Relaxed structures: Fm-3m Au(111) on Fd-3m C(110)

5 cells of Au(111) on 4 of C(110), with [1-21] along [1-10]; the film is strained by −0.1% and −2.1% in the plane and +1.5% along its normal. The learned potential PET-MAD placed the film on the substrate, for up to three pairs of terminations. DFT then relaxed up to 6 Å on each side of the interface, with the rest of the substrate held and the rest of the film rigid, and the same atoms of each slab alone.

The strained slab of Fm-3m Au(111) alone (Au25), relaxed in r2SCAN+rVV10:
25
Lattice="-5.0329 0 0 -2.5165 -7.1176 0 0 0 23.04" pbc="T T F"
Au -3.288 -7.079 6.68
Au -5.804 -5.655 6.68
Au -3.288 -4.232 6.68
Au -5.804 -2.808 6.68
Au -3.288 -1.385 6.68
Au -4.957 -7.077 9.13
Au -2.441 -5.653 9.13
Au -4.957 -4.229 9.13
Au -2.441 -2.806 9.13
Au -4.958 -1.382 9.13
Au -6.631 -7.073 11.522
Au -4.115 -5.649 11.522
Au -1.599 -4.226 11.522
Au -4.115 -2.802 11.522
Au -1.599 -1.379 11.522
Au -3.272 -7.076 13.933
Au -5.789 -5.652 13.933
Au -3.272 -4.229 13.933
Au -5.789 -2.805 13.933
Au -3.272 -1.382 13.933
Au -4.947 -7.072 16.405
Au -2.43 -5.648 16.405
Au -4.947 -4.225 16.405
Au -2.43 -2.801 16.405
Au -4.947 -1.378 16.405
